Relaxed structures from a DFT study of these cases:
- PH3 adsorbed on Si0.5Ge0.5(100)-(2×1), with one H on each dimer atom
- the reaction PH3 → PH2* + H* (opening one of the surface's Si-Ge bonds) on Si0.5Ge0.5(100)-(2×1), with one H on each dimer atom
- the reaction Si-H* + PH3 → Si-PH2* + H2 on Si0.5Ge0.5(100)-(2×1), with one H on each dimer atom
- the reaction Ge-H* + PH3 → Ge-PH2* + H2 on Si0.5Ge0.5(100)-(2×1), with one H on each dimer atom

They can include metastable forms and reference structures, such as a clean host or a free molecule. Learned potentials proposed many of the starting structures, and made any amorphous part.

A slab (Ge28H27PSi28), relaxed in r2SCAN+rVV10 with the first 32 atoms held:
84
Lattice="11.0667 0 0 0 11.0667 0 0 0 27.5" pbc="T T F"
H 3.598 0.842 6.015
H 9.121 0.841 6.006
H 4.704 1.916 6.021
H 10.257 1.954 6.036
H 0.807 3.582 6.037
H 6.372 3.599 6.017
H 1.93 4.685 6.029
H 7.483 4.721 6.046
H 9.133 6.326 6.044
H 3.584 6.371 6
H 4.724 7.488 6.036
H 10.237 7.505 6.044
H 0.831 9.102 6.049
H 6.342 9.119 6.042
H 1.928 10.234 6.017
H 7.467 10.225 6.018
Ge 2.767 0 6.959
Ge 8.3 0 6.959
Si 0 2.767 6.959
Ge 5.533 2.767 6.959
Ge 2.767 5.533 6.959
Si 8.3 5.533 6.959
Si 0 8.3 6.959
Si 5.533 8.3 6.959
Si 1.383 1.383 8.343
Ge 6.917 1.383 8.343
Si 4.15 4.15 8.343
Ge 9.683 4.15 8.343
Si 1.383 6.917 8.343
Si 6.917 6.917 8.343
Ge 4.15 9.683 8.343
Ge 9.683 9.683 8.343
Si 2.724 2.808 9.676
Si 0.051 5.513 9.704
Ge 5.532 5.533 9.721
Ge 2.753 8.277 9.742
Si 8.259 8.303 9.689
Si 5.549 11.047 9.714
Ge 11.065 0.045 9.76
Ge 8.332 2.741 9.786
Ge 4.119 1.387 10.985
Ge 9.668 6.901 10.987
Si 1.37 4.131 11.138
Si 6.931 4.162 11.059
Si 1.394 9.699 11.055
Si 9.717 1.401 11.227
Ge 4.156 6.913 11.223
Ge 6.905 9.666 11.168
Ge 5.531 2.781 12.369
Si 8.28 5.543 12.353
Ge 11.058 8.32 12.368
Si 2.768 11.056 12.351
Si 0.039 2.767 12.58
Ge 2.727 5.49 12.631
Si 5.533 8.301 12.633
Ge 8.342 11.061 12.629
Si 1.46 1.286 13.819
Ge 9.632 4.24 13.849
Si 6.985 6.837 13.835
Si 4.08 9.771 13.828
Ge 6.832 1.437 13.925
Ge 1.286 6.985 13.948
Si 9.78 9.612 13.904
Ge 4.224 4.076 13.966
Si 5.006 0.442 15.099
Ge 3.27 2.156 15.141
Si 6.073 5.077 15.114
Si 10.501 6.064 15.132
Ge 8.783 7.795 15.108
Ge 2.266 8.885 15.125
Si 0.507 10.595 15.067
Ge 7.78 3.321 15.156
H 5.354 0.028 16.491
H 5.756 5.5 16.51
H 10.788 5.677 16.544
H 8.358 8.162 16.539
H 0.162 11.009 16.46
H 2.852 2.449 16.591
H 8.19 2.98 16.599
H 2.676 8.573 16.573
P 2.532 5.297 17.297
H 1.598 4.4 17.873
H 3.591 4.881 18.147
H 2.152 6.375 18.14

A slab (Ge28H27PSi28), relaxed in r2SCAN+rVV10 with the first 32 atoms held:
84
Lattice="11.0667 0 0 0 11.0667 0 0 0 27.5" pbc="T T F"
H 3.598 0.842 6.015
H 9.121 0.841 6.006
H 4.704 1.916 6.021
H 10.257 1.954 6.036
H 0.807 3.582 6.037
H 6.372 3.599 6.017
H 1.93 4.685 6.029
H 7.483 4.721 6.046
H 9.133 6.326 6.044
H 3.584 6.371 6
H 4.724 7.488 6.036
H 10.237 7.505 6.044
H 0.831 9.102 6.049
H 6.342 9.119 6.042
H 1.928 10.234 6.017
H 7.467 10.225 6.018
Ge 2.767 0 6.959
Ge 8.3 0 6.959
Si 0 2.767 6.959
Ge 5.533 2.767 6.959
Ge 2.767 5.533 6.959
Si 8.3 5.533 6.959
Si 0 8.3 6.959
Si 5.533 8.3 6.959
Si 1.383 1.383 8.343
Ge 6.917 1.383 8.343
Si 4.15 4.15 8.343
Ge 9.683 4.15 8.343
Si 1.383 6.917 8.343
Si 6.917 6.917 8.343
Ge 4.15 9.683 8.343
Ge 9.683 9.683 8.343
Si 2.724 2.808 9.676
Si 0.051 5.512 9.704
Ge 5.532 5.533 9.721
Ge 2.753 8.276 9.741
Si 8.259 8.302 9.688
Si 5.549 11.048 9.714
Ge 11.065 0.045 9.76
Ge 8.332 2.741 9.786
Ge 4.119 1.386 10.985
Ge 9.668 6.901 10.987
Si 1.37 4.13 11.139
Si 6.932 4.162 11.059
Si 1.394 9.699 11.055
Si 9.718 1.401 11.227
Ge 4.157 6.913 11.222
Ge 6.906 9.666 11.167
Ge 5.531 2.781 12.369
Si 8.28 5.543 12.352
Ge 11.058 8.32 12.367
Si 2.768 11.056 12.35
Si 0.039 2.767 12.58
Ge 2.727 5.49 12.631
Si 5.533 8.301 12.632
Ge 8.343 11.061 12.628
Si 1.461 1.286 13.819
Ge 9.632 4.24 13.85
Si 6.985 6.837 13.834
Si 4.081 9.77 13.826
Ge 6.833 1.437 13.924
Ge 1.285 6.985 13.946
Si 9.78 9.612 13.903
Ge 4.224 4.075 13.967
Si 5.007 0.44 15.097
Ge 3.272 2.153 15.141
Si 6.074 5.076 15.114
Si 10.501 6.065 15.131
Ge 8.783 7.795 15.107
Ge 2.265 8.885 15.122
Si 0.507 10.595 15.067
Ge 7.78 3.321 15.156
H 5.355 0.025 16.488
H 5.761 5.5 16.51
H 10.789 5.682 16.544
H 8.359 8.163 16.537
H 0.163 11.008 16.461
H 2.854 2.438 16.592
H 8.191 2.979 16.598
H 2.674 8.569 16.57
P 2.517 5.279 17.255
H 1.607 4.336 17.795
H 3.589 4.853 18.082
H 2.113 6.313 18.14

A slab (Ge28H27PSi28), relaxed in r2SCAN+rVV10 with the first 32 atoms held:
84
Lattice="11.0667 0 0 0 11.0667 0 0 0 27.5" pbc="T T F"
H 3.598 0.842 6.015
H 9.121 0.841 6.006
H 4.704 1.916 6.021
H 10.257 1.954 6.036
H 0.807 3.582 6.037
H 6.372 3.599 6.017
H 1.93 4.685 6.029
H 7.483 4.721 6.046
H 9.133 6.326 6.044
H 3.584 6.371 6
H 4.724 7.488 6.036
H 10.237 7.505 6.044
H 0.831 9.102 6.049
H 6.342 9.119 6.042
H 1.928 10.234 6.017
H 7.467 10.225 6.018
Ge 2.767 0 6.959
Ge 8.3 0 6.959
Si 0 2.767 6.959
Ge 5.533 2.767 6.959
Ge 2.767 5.533 6.959
Si 8.3 5.533 6.959
Si 0 8.3 6.959
Si 5.533 8.3 6.959
Si 1.383 1.383 8.343
Ge 6.917 1.383 8.343
Si 4.15 4.15 8.343
Ge 9.683 4.15 8.343
Si 1.383 6.917 8.343
Si 6.917 6.917 8.343
Ge 4.15 9.683 8.343
Ge 9.683 9.683 8.343
Si 2.725 2.808 9.675
Si 0.052 5.513 9.703
Ge 5.532 5.534 9.721
Ge 2.753 8.277 9.742
Si 8.259 8.303 9.688
Si 5.549 11.047 9.714
Ge 11.065 0.044 9.76
Ge 8.331 2.741 9.786
Ge 4.119 1.386 10.985
Ge 9.667 6.901 10.986
Si 1.373 4.133 11.137
Si 6.931 4.162 11.06
Si 1.394 9.698 11.056
Si 9.715 1.399 11.227
Ge 4.159 6.917 11.224
Ge 6.903 9.664 11.168
Ge 5.53 2.779 12.369
Si 8.28 5.543 12.352
Ge 11.057 8.319 12.368
Si 2.768 11.056 12.351
Si 0.04 2.768 12.572
Ge 2.731 5.494 12.631
Si 5.534 8.303 12.641
Ge 8.338 11.057 12.629
Si 1.459 1.291 13.812
Ge 9.637 4.239 13.841
Si 6.991 6.837 13.841
Si 4.079 9.775 13.836
Ge 6.828 1.433 13.925
Ge 1.287 6.987 13.947
Si 9.777 9.608 13.904
Ge 4.226 4.078 13.967
Si 4.996 0.453 15.108
Ge 3.257 2.169 15.145
Ge 7.792 3.312 15.147
Si 6.088 5.064 15.11
Si 10.514 6.051 15.135
Ge 8.795 7.785 15.116
Ge 2.252 8.897 15.122
Si 0.498 10.605 15.06
H 5.347 0.038 16.498
H 5.795 5.469 16.516
H 10.823 5.643 16.536
H 8.367 8.155 16.545
H 0.155 11.018 16.453
H 2.818 2.483 16.584
H 8.201 2.974 16.591
H 2.641 8.604 16.58
P 2.99 5.738 17.313
H 3.879 6.683 17.885
H 3.454 4.675 18.132
H 1.926 6.075 18.191

A slab (Ge28H27PSi28), relaxed in r2SCAN+rVV10 with the first 32 atoms held:
84
Lattice="11.0667 0 0 0 11.0667 0 0 0 27.5" pbc="T T F"
H 3.598 0.842 6.015
H 9.121 0.841 6.006
H 4.704 1.916 6.021
H 10.257 1.954 6.036
H 0.807 3.582 6.037
H 6.372 3.599 6.017
H 1.93 4.685 6.029
H 7.483 4.721 6.046
H 9.133 6.326 6.044
H 3.584 6.371 6
H 4.724 7.488 6.036
H 10.237 7.505 6.044
H 0.831 9.102 6.049
H 6.342 9.119 6.042
H 1.928 10.234 6.017
H 7.467 10.225 6.018
Ge 2.767 0 6.959
Ge 8.3 0 6.959
Si 0 2.767 6.959
Ge 5.533 2.767 6.959
Ge 2.767 5.533 6.959
Si 8.3 5.533 6.959
Si 0 8.3 6.959
Si 5.533 8.3 6.959
Si 1.383 1.383 8.343
Ge 6.917 1.383 8.343
Si 4.15 4.15 8.343
Ge 9.683 4.15 8.343
Si 1.383 6.917 8.343
Si 6.917 6.917 8.343
Ge 4.15 9.683 8.343
Ge 9.683 9.683 8.343
Si 2.725 2.806 9.674
Si 0.049 5.513 9.703
Ge 5.534 5.533 9.72
Ge 2.752 8.279 9.742
Si 8.259 8.305 9.688
Si 5.551 11.047 9.714
Ge 11.063 0.045 9.761
Ge 8.333 2.739 9.787
Ge 4.121 1.385 10.984
Ge 9.666 6.903 10.986
Si 1.365 4.125 11.132
Si 6.932 4.16 11.059
Si 1.392 9.701 11.057
Si 9.712 1.394 11.233
Ge 4.164 6.921 11.218
Ge 6.913 9.673 11.171
Ge 5.54 2.769 12.368
Si 8.28 5.543 12.35
Ge 11.045 8.331 12.37
Si 2.77 11.057 12.35
Si 0.034 2.76 12.579
Ge 2.727 5.49 12.605
Si 5.543 8.31 12.632
Ge 8.343 11.06 12.654
Si 1.46 1.284 13.818
Ge 9.631 4.237 13.846
Si 6.991 6.842 13.832
Si 4.088 9.777 13.827
Ge 4.221 4.077 13.936
Ge 1.287 6.981 13.916
Si 9.78 9.61 13.938
Ge 6.83 1.439 13.953
Si 4.985 0.457 15.112
Ge 3.255 2.182 15.14
Si 6.051 5.093 15.098
Si 10.529 6.044 15.128
Ge 8.8 7.768 15.121
Ge 2.283 8.861 15.108
Si 0.536 10.577 15.07
Ge 7.763 3.349 15.154
H 5.308 0.031 16.506
H 5.711 5.505 16.492
H 10.869 5.643 16.525
H 0.253 10.979 16.478
H 2.825 2.524 16.576
H 8.162 3.064 16.611
H 8.361 8.102 16.555
H 2.68 8.524 16.555
P 8.542 0.245 17.283
H 9.473 1.166 17.825
H 8.965 10.251 18.126
H 7.496 0.651 18.152

A slab (Ge28H27PSi28), relaxed in r2SCAN+rVV10 with the first 32 atoms held:
84
Lattice="11.0667 0 0 0 11.0667 0 0 0 27.5" pbc="T T F"
H 3.598 0.842 6.015
H 9.121 0.841 6.006
H 4.704 1.916 6.021
H 10.257 1.954 6.036
H 0.807 3.582 6.037
H 6.372 3.599 6.017
H 1.93 4.685 6.029
H 7.483 4.721 6.046
H 9.133 6.326 6.044
H 3.584 6.371 6
H 4.724 7.488 6.036
H 10.237 7.505 6.044
H 0.831 9.102 6.049
H 6.342 9.119 6.042
H 1.928 10.234 6.017
H 7.467 10.225 6.018
Ge 2.767 0 6.959
Ge 8.3 0 6.959
Si 0 2.767 6.959
Ge 5.533 2.767 6.959
Ge 2.767 5.533 6.959
Si 8.3 5.533 6.959
Si 0 8.3 6.959
Si 5.533 8.3 6.959
Si 1.383 1.383 8.343
Ge 6.917 1.383 8.343
Si 4.15 4.15 8.343
Ge 9.683 4.15 8.343
Si 1.383 6.917 8.343
Si 6.917 6.917 8.343
Ge 4.15 9.683 8.343
Ge 9.683 9.683 8.343
Si 2.725 2.806 9.674
Si 0.049 5.513 9.703
Ge 5.534 5.533 9.72
Ge 2.752 8.279 9.742
Si 8.259 8.305 9.689
Si 5.551 11.047 9.714
Ge 11.063 0.045 9.761
Ge 8.332 2.739 9.787
Ge 4.12 1.385 10.984
Ge 9.666 6.903 10.987
Si 1.364 4.125 11.132
Si 6.932 4.16 11.06
Si 1.391 9.7 11.057
Si 9.712 1.394 11.233
Ge 4.164 6.92 11.219
Ge 6.913 9.673 11.171
Ge 5.54 2.769 12.369
Si 8.28 5.542 12.352
Ge 11.045 8.331 12.37
Si 2.769 11.056 12.35
Si 0.034 2.76 12.58
Ge 2.727 5.49 12.606
Si 5.543 8.31 12.632
Ge 8.343 11.061 12.655
Si 1.46 1.284 13.818
Ge 9.631 4.237 13.848
Si 6.991 6.843 13.833
Si 4.088 9.776 13.827
Ge 4.221 4.077 13.937
Ge 1.286 6.981 13.918
Si 9.781 9.609 13.938
Ge 6.829 1.439 13.953
Si 4.985 0.457 15.112
Ge 3.254 2.181 15.141
Si 6.051 5.093 15.1
Si 10.528 6.044 15.13
Ge 8.799 7.769 15.122
Ge 2.283 8.861 15.11
Si 0.536 10.576 15.07
Ge 7.762 3.348 15.155
H 5.307 0.032 16.506
H 5.709 5.506 16.493
H 10.868 5.645 16.527
H 0.252 10.979 16.479
H 2.825 2.523 16.577
H 8.159 3.061 16.613
H 8.36 8.103 16.555
H 2.683 8.523 16.556
P 8.549 0.231 17.29
H 9.448 1.168 17.857
H 7.477 0.605 18.142
H 8.979 10.239 18.133

A slab (Ge28H27PSi28), relaxed in r2SCAN+rVV10 with the first 32 atoms held:
84
Lattice="11.0667 0 0 0 11.0667 0 0 0 27.5" pbc="T T F"
H 3.598 0.842 6.015
H 9.121 0.841 6.006
H 4.704 1.916 6.021
H 10.257 1.954 6.036
H 0.807 3.582 6.037
H 6.372 3.599 6.017
H 1.93 4.685 6.029
H 7.483 4.721 6.046
H 9.133 6.326 6.044
H 3.584 6.371 6
H 4.724 7.488 6.036
H 10.237 7.505 6.044
H 0.831 9.102 6.049
H 6.342 9.119 6.042
H 1.928 10.234 6.017
H 7.467 10.225 6.018
Ge 2.767 0 6.959
Ge 8.3 0 6.959
Si 0 2.767 6.959
Ge 5.533 2.767 6.959
Ge 2.767 5.533 6.959
Si 8.3 5.533 6.959
Si 0 8.3 6.959
Si 5.533 8.3 6.959
Si 1.383 1.383 8.343
Ge 6.917 1.383 8.343
Si 4.15 4.15 8.343
Ge 9.683 4.15 8.343
Si 1.383 6.917 8.343
Si 6.917 6.917 8.343
Ge 4.15 9.683 8.343
Ge 9.683 9.683 8.343
Si 2.725 2.808 9.675
Si 0.052 5.513 9.703
Ge 5.532 5.534 9.721
Ge 2.754 8.277 9.742
Si 8.258 8.303 9.688
Si 5.549 11.047 9.714
Ge 11.065 0.044 9.76
Ge 8.332 2.741 9.786
Ge 4.119 1.385 10.984
Ge 9.667 6.901 10.985
Si 1.373 4.133 11.137
Si 6.931 4.162 11.059
Si 1.395 9.699 11.056
Si 9.716 1.399 11.227
Ge 4.16 6.916 11.224
Ge 6.903 9.664 11.168
Ge 5.53 2.779 12.368
Si 8.28 5.544 12.351
Ge 11.057 8.319 12.366
Si 2.769 11.056 12.351
Si 0.04 2.768 12.572
Ge 2.731 5.494 12.631
Si 5.534 8.303 12.641
Ge 8.338 11.057 12.629
Si 1.459 1.292 13.811
Ge 9.637 4.24 13.84
Si 6.99 6.836 13.84
Si 4.079 9.776 13.835
Ge 6.829 1.434 13.924
Ge 1.287 6.987 13.946
Si 9.776 9.609 13.904
Ge 4.227 4.077 13.965
Si 4.996 0.453 15.106
Ge 3.258 2.169 15.143
Ge 7.792 3.312 15.146
Si 6.088 5.064 15.108
Si 10.514 6.051 15.133
Ge 8.795 7.786 15.116
Ge 2.251 8.897 15.12
Si 0.498 10.606 15.059
H 5.348 0.038 16.497
H 5.795 5.47 16.514
H 10.824 5.642 16.534
H 8.367 8.155 16.544
H 0.157 11.019 16.453
H 2.817 2.484 16.581
H 8.201 2.974 16.589
H 2.639 8.604 16.579
P 3.006 5.734 17.307
H 3.884 6.678 17.896
H 3.482 4.662 18.106
H 1.938 6.043 18.189

A slab (Ge28H25PSi28), relaxed in r2SCAN+rVV10 with the first 32 atoms held:
82
Lattice="11.0667 0 0 0 11.0667 0 0 0 27.5" pbc="T T F"
H 3.598 0.842 6.015
H 9.121 0.841 6.006
H 4.704 1.916 6.021
H 10.257 1.954 6.036
H 0.807 3.582 6.037
H 6.372 3.599 6.017
H 1.93 4.685 6.029
H 7.483 4.721 6.046
H 9.133 6.326 6.044
H 3.584 6.371 6
H 4.724 7.488 6.036
H 10.237 7.505 6.044
H 0.831 9.102 6.049
H 6.342 9.119 6.042
H 1.928 10.234 6.017
H 7.467 10.225 6.018
Ge 2.767 0 6.959
Ge 8.3 0 6.959
Si 0 2.767 6.959
Ge 5.533 2.767 6.959
Ge 2.767 5.533 6.959
Si 8.3 5.533 6.959
Si 0 8.3 6.959
Si 5.533 8.3 6.959
Si 1.383 1.383 8.343
Ge 6.917 1.383 8.343
Si 4.15 4.15 8.343
Ge 9.683 4.15 8.343
Si 1.383 6.917 8.343
Si 6.917 6.917 8.343
Ge 4.15 9.683 8.343
Ge 9.683 9.683 8.343
Si 2.725 2.806 9.673
Si 0.05 5.512 9.703
Ge 5.534 5.534 9.721
Ge 2.754 8.278 9.742
Si 8.258 8.303 9.688
Si 5.55 11.046 9.715
Ge 11.064 0.045 9.76
Ge 8.333 2.74 9.787
Ge 4.117 1.383 10.984
Ge 9.664 6.9 10.986
Si 1.368 4.127 11.134
Si 6.934 4.164 11.06
Si 1.396 9.702 11.056
Si 9.716 1.398 11.23
Ge 4.164 6.92 11.222
Ge 6.907 9.666 11.171
Ge 5.533 2.776 12.361
Si 8.28 5.544 12.357
Ge 11.052 8.325 12.361
Si 2.769 11.056 12.357
Si 0.04 2.763 12.579
Ge 2.729 5.492 12.613
Si 5.539 8.306 12.643
Ge 8.342 11.058 12.637
Si 1.461 1.287 13.824
Ge 9.636 4.236 13.847
Si 6.991 6.838 13.847
Si 4.083 9.777 13.839
Ge 6.825 1.439 13.927
Ge 4.223 4.074 13.946
Ge 1.287 6.986 13.923
Si 9.781 9.606 13.915
Si 4.996 0.458 15.114
Ge 3.259 2.178 15.148
Si 6.064 5.073 15.109
Si 10.527 6.048 15.131
Ge 8.801 7.779 15.124
Ge 2.267 8.874 15.122
Si 0.512 10.59 15.071
Ge 7.781 3.319 15.165
H 5.35 0.042 16.503
H 5.728 5.479 16.506
H 10.873 5.653 16.528
H 0.172 10.997 16.467
H 2.829 2.521 16.583
H 8.378 8.146 16.555
H 2.663 8.533 16.568
H 9.371 1.945 17.031
P 8.229 2.719 17.376
H 9.005 3.882 17.642

A slab (Ge28H25PSi28), relaxed in r2SCAN+rVV10 with the first 32 atoms held:
82
Lattice="11.0667 0 0 0 11.0667 0 0 0 27.5" pbc="T T F"
H 3.598 0.842 6.015
H 9.121 0.841 6.005
H 4.704 1.916 6.021
H 10.257 1.954 6.036
H 0.807 3.582 6.037
H 6.372 3.599 6.017
H 1.93 4.685 6.029
H 7.483 4.721 6.046
H 9.133 6.326 6.044
H 3.584 6.371 6
H 4.724 7.489 6.036
H 10.237 7.505 6.044
H 0.831 9.102 6.049
H 6.342 9.119 6.042
H 1.928 10.234 6.017
H 7.467 10.225 6.018
Ge 2.767 0 6.959
Ge 8.3 0 6.959
Si 0 2.767 6.959
Ge 5.533 2.767 6.959
Ge 2.767 5.533 6.959
Si 8.3 5.533 6.959
Si 0 8.3 6.959
Si 5.533 8.3 6.959
Si 1.383 1.383 8.343
Ge 6.917 1.383 8.343
Si 4.15 4.15 8.343
Ge 9.683 4.15 8.343
Si 1.383 6.917 8.343
Si 6.917 6.917 8.343
Ge 4.15 9.683 8.343
Ge 9.683 9.683 8.343
Si 2.725 2.806 9.675
Si 0.051 5.512 9.703
Ge 5.534 5.534 9.72
Ge 2.754 8.278 9.742
Si 8.257 8.303 9.688
Si 5.55 11.046 9.715
Ge 11.064 0.047 9.759
Ge 8.333 2.74 9.787
Ge 4.118 1.383 10.986
Ge 9.664 6.899 10.985
Si 1.368 4.126 11.135
Si 6.933 4.163 11.059
Si 1.396 9.704 11.053
Si 9.715 1.398 11.23
Ge 4.165 6.92 11.221
Ge 6.906 9.666 11.171
Ge 5.536 2.775 12.364
Si 8.279 5.544 12.357
Ge 11.051 8.328 12.356
Si 2.768 11.056 12.356
Si 0.036 2.764 12.582
Ge 2.732 5.491 12.612
Si 5.538 8.305 12.643
Ge 8.341 11.058 12.637
Si 1.458 1.285 13.823
Si 6.99 6.836 13.847
Si 4.08 9.774 13.838
Ge 6.829 1.439 13.931
Ge 4.227 4.076 13.947
Ge 9.631 4.239 13.851
Ge 1.285 6.986 13.914
Si 9.782 9.606 13.912
Si 4.996 0.456 15.11
Ge 3.26 2.177 15.144
Si 6.067 5.074 15.116
Si 10.537 6.045 15.141
Ge 8.805 7.776 15.118
Ge 2.264 8.871 15.12
Si 0.51 10.588 15.073
Ge 7.778 3.322 15.163
H 5.346 0.044 16.501
H 5.72 5.487 16.508
H 0.166 10.999 16.467
H 2.835 2.517 16.582
H 8.182 2.972 16.603
H 8.388 8.142 16.552
H 2.663 8.528 16.565
H 1.021 4.651 16.946
P 10.916 5.388 17.277
H 0.583 6.559 17.618

A slab (Ge28H25PSi28), relaxed in r2SCAN+rVV10 with the first 32 atoms held:
82
Lattice="11.0667 0 0 0 11.0667 0 0 0 27.5" pbc="T T F"
H 3.598 0.842 6.015
H 9.121 0.841 6.005
H 4.704 1.916 6.021
H 10.257 1.954 6.036
H 0.807 3.582 6.037
H 6.372 3.599 6.016
H 1.93 4.685 6.029
H 7.483 4.721 6.046
H 9.133 6.326 6.044
H 3.584 6.371 6
H 4.724 7.488 6.036
H 10.237 7.505 6.044
H 0.831 9.102 6.049
H 6.342 9.119 6.042
H 1.928 10.234 6.016
H 7.467 10.225 6.018
Ge 2.767 0 6.959
Ge 8.3 0 6.959
Si 0 2.767 6.959
Ge 5.533 2.767 6.959
Ge 2.767 5.533 6.959
Si 8.3 5.533 6.959
Si 0 8.3 6.959
Si 5.533 8.3 6.959
Si 1.383 1.383 8.343
Ge 6.917 1.383 8.343
Si 4.15 4.15 8.343
Ge 9.683 4.15 8.343
Si 1.383 6.917 8.343
Si 6.917 6.917 8.343
Ge 4.15 9.683 8.343
Ge 9.683 9.683 8.343
Si 2.725 2.806 9.675
Si 0.05 5.512 9.703
Ge 5.534 5.534 9.72
Ge 2.753 8.278 9.742
Si 8.257 8.303 9.689
Si 5.549 11.046 9.715
Ge 11.064 0.046 9.759
Ge 8.332 2.741 9.787
Ge 4.118 1.383 10.987
Ge 9.664 6.9 10.985
Si 1.368 4.126 11.135
Si 6.933 4.163 11.06
Si 1.395 9.703 11.055
Si 9.715 1.398 11.229
Ge 4.164 6.92 11.221
Ge 6.906 9.666 11.171
Ge 5.534 2.776 12.366
Si 8.278 5.545 12.357
Ge 11.049 8.327 12.359
Si 2.767 11.057 12.358
Si 0.038 2.761 12.58
Ge 2.733 5.489 12.613
Si 5.536 8.305 12.643
Ge 8.341 11.059 12.637
Si 1.46 1.287 13.827
Ge 9.635 4.239 13.845
Si 6.989 6.839 13.848
Si 4.08 9.775 13.84
Ge 6.828 1.437 13.932
Ge 1.284 6.984 13.914
Si 9.781 9.608 13.914
Ge 4.225 4.075 13.951
Si 4.993 0.457 15.112
Si 6.066 5.076 15.115
Si 10.533 6.044 15.138
Ge 8.803 7.779 15.119
Ge 2.262 8.871 15.121
Si 0.51 10.589 15.073
Ge 3.257 2.178 15.152
Ge 7.779 3.324 15.156
H 5.348 0.042 16.501
H 5.725 5.486 16.51
H 0.165 10.998 16.468
H 2.834 2.518 16.588
H 8.185 2.979 16.6
H 8.389 8.139 16.556
H 2.661 8.527 16.566
P 0.156 5.296 17.16
H 9.915 5.156 17.7
H 0.341 6.592 17.714
